Relaxed point defects in SbAs2P2In5 (C2)

Each is one defect in a periodic cell, named by the atoms that it adds and removes. Nearby atoms may have rearranged, and its site needn't be the most stable one. Unless it was free, the lattice is the bulk crystal's, which may come from another functional.

One P vacancy (As10In25P9Sb5, charge +3), relaxed in r2SCAN+rVV10:
49
Lattice="-6.7789 0 -6.8065 -6.8037 0 6.8108 -6.7913 15.2308 0.0021" pbc="T T T"
As -10.812 6.125 -5.361
As -10.845 12.231 -5.408
In -12.927 13.611 -4.636
P -8.185 9.213 -4.091
P -8.242 2.94 -4.042
P -14.953 12.18 -4.038
In -10.194 4.463 -3.407
In -10.233 10.643 -3.426
P -12.204 9.142 -2.754
P -12.203 15.19 -2.765
In -7.455 1.337 -2.204
In -14.217 10.617 -2.164
In -7.861 7.87 -2.027
As -9.558 6.055 -1.401
As -9.524 12.2 -1.429
As -16.318 15.203 -1.41
As -16.311 9.212 -1.325
In -11.457 1.618 -0.794
In -11.457 7.774 -0.755
In -11.474 13.823 -0.746
In -4.551 4.378 -0.373
Sb -6.888 3.013 -0.034
Sb -13.562 6.141 0.048
Sb -13.582 12.194 0.015
Sb -6.716 9.18 0.068
In -2.15 1.558 0.708
In -8.888 10.859 0.724
In -15.688 13.85 0.749
In -8.914 4.747 0.773
In -15.689 7.757 0.767
As -10.783 2.997 1.39
As -10.864 9.192 1.375
As -10.897 15.216 1.401
In -13.066 4.083 1.802
In -6.147 1.427 2.184
In -6.111 7.515 2.219
In -12.915 10.632 2.205
P -8.139 6.063 2.795
P -14.964 15.224 2.758
In -9.777 7.885 3.306
In -10.214 1.366 3.395
In -10.185 13.636 3.385
P -5.426 3.042 4.036
P -12.213 12.222 4.038
In -14.266 13.63 4.619
In -7.42 4.485 4.686
As -9.484 3.007 5.347
In -11.481 10.901 6.048
Sb -13.582 15.219 6.797

One interstitial As atom (As11In25P10Sb5, charge -2, atomic moments summing to 0.5 μB), loosely relaxed in r2SCAN+rVV10:
51
Lattice="-6.7789 0 -6.8065 -6.8037 0 6.8108 -6.7913 15.2308 0.0021" pbc="T T T"
In -12.837 13.654 -4.62
P -8.125 3.132 -4.028
P -14.884 12.248 -4.026
In -10.092 10.475 -3.423
In -10.176 4.489 -3.324
P -5.325 0.015 -2.772
P -12.192 9.134 -2.726
In -7.362 1.472 -2.213
In -14.2 10.607 -2.177
In -7.309 7.532 -2.011
As -9.462 12.175 -1.454
As -9.448 0.062 -1.409
As -2.929 2.943 -1.357
As -9.503 6.25 -1.429
In -11.39 1.747 -0.782
In -11.402 13.835 -0.767
Sb -12.726 5.102 -0.673
In -4.877 4.588 -0.642
In -11.724 7.753 -0.623
Sb -13.492 0.048 0.007
In -15.918 7.146 -0.03
Sb -13.532 12.205 0.02
Sb -6.974 2.982 0.075
Sb -6.694 9.2 0.116
In -9.073 4.727 0.683
In -8.802 10.878 0.747
In -15.631 13.875 0.734
In -2.005 1.723 0.767
As -10.828 9.334 1.307
As -3.943 0.01 1.36
As -13.854 7.494 1.39
As -10.996 3.111 1.484
As -4.176 6.014 1.451
As -17.556 12.203 1.466
In -5.985 1.448 2.217
In -13.133 4.858 2.151
In -6.156 7.504 2.264
In -12.84 10.713 2.294
P -8.304 6.189 2.632
P -8.068 0.006 2.744
P -14.732 9.158 2.921
In -10.095 1.459 3.301
In -10.268 7.703 3.253
In -10.12 13.71 3.411
P -5.471 3.117 4.065
P -12.135 12.316 4.124
P -12.096 6.111 4.157
In -14.241 13.679 4.655
In -8.366 5.067 4.887
As -9.568 9.249 5.271
In -11.442 10.875 6.107

Sb in place of one In atom (As20In49P20Sb11, charge +2), loosely relaxed in r2SCAN+rVV10:
100
Lattice="13.5826 0 -0.0043 -0.0248 0 13.6173 6.7913 -15.2308 -0.0021" pbc="T T T"
Sb 13.59 -12.18 0.028
Sb 13.584 -6.102 -0.001
Sb 6.788 -3.061 0.005
Sb 0.005 -0.005 0.003
In 18.269 -13.572 0.703
In 11.466 -10.521 0.748
In 4.686 -7.482 0.746
In 11.474 -4.437 0.742
In 4.674 -1.4 0.731
As 16.327 -15.222 1.393
As 9.532 -12.183 1.411
As 16.313 -9.142 1.412
As 9.546 -6.102 1.412
As 2.734 -3.045 1.414
In 14.233 -13.861 2.16
In 7.467 -10.751 2.17
In 14.251 -7.701 2.183
In 7.467 -4.691 2.166
In 14.245 -1.625 2.172
P 18.995 -12.191 2.727
P 12.221 -9.156 2.767
P 5.411 -6.096 2.761
P 12.198 -3.046 2.769
P 5.386 -0.014 2.759
In 10.143 -1.636 3.349
In 10.154 -13.798 3.398
In 17.025 -10.721 3.403
In 10.186 -7.713 3.408
In 3.398 -4.645 3.405
P 8.159 -9.151 4.04
P 14.955 -6.086 4.043
P 8.16 -3.079 4.044
P 14.968 -12.221 4.066
P 1.342 -0.015 4.051
In 6.14 -13.745 4.61
In 6.129 -7.701 4.617
In 12.899 -4.671 4.622
In 6.11 -1.662 4.556
In 12.87 -10.745 4.665
As 10.815 -12.189 5.394
As 17.625 -9.112 5.388
As 10.835 -6.098 5.396
As 4.044 -3.033 5.416
As 10.846 -0.017 5.416
Sb 15.661 -13.62 6.084
In 8.894 -10.502 6.067
In 15.688 -7.45 6.066
In 8.889 -4.459 6.067
In 2.097 -1.38 6.067
Sb 6.806 -12.199 6.817
Sb 13.577 -9.123 6.804
Sb 6.775 -6.107 6.814
Sb 13.564 -3.041 6.795
Sb 6.723 -0.037 6.818
In 4.726 -10.497 7.504
In 11.421 -13.501 7.579
In 11.448 -7.472 7.556
In 4.672 -4.441 7.557
In 11.458 -1.424 7.63
As 16.319 -12.185 8.216
As 9.52 -9.139 8.226
As 2.716 -6.074 8.225
As 9.517 -3.077 8.226
As 2.758 -0.011 8.218
In 7.478 -13.811 9.002
In 14.18 -10.731 8.983
In 7.439 -7.724 8.992
In 14.222 -4.657 8.995
In 7.486 -1.656 9.047
P 12.19 -12.192 9.611
P 5.38 -9.159 9.568
P 12.191 -6.105 9.572
P 5.403 -3.046 9.566
P 12.22 -0.013 9.589
In 16.975 -13.855 10.245
In 10.164 -10.731 10.232
In 16.955 -7.691 10.21
In 10.167 -4.68 10.236
In 3.381 -1.614 10.23
P 14.947 -9.16 10.848
P 8.155 -12.195 10.857
P 8.135 -6.113 10.856
P 1.362 -3.059 10.859
P 8.141 -0.013 10.876
In 6.116 -10.755 11.432
In 12.896 -7.715 11.436
In 6.101 -4.671 11.438
In 12.889 -13.812 11.475
In 12.904 -1.637 11.456
As 17.606 -12.17 12.169
As 10.825 -9.131 12.216
As 4.024 -6.095 12.21
As 10.822 -3.051 12.206
As 4.023 0.001 12.213
In 8.88 -13.568 12.879
In 15.669 -10.525 12.877
In 8.881 -7.478 12.878
In 2.086 -4.439 12.882
In 8.878 -1.415 12.882
Sb 6.767 -9.142 13.611
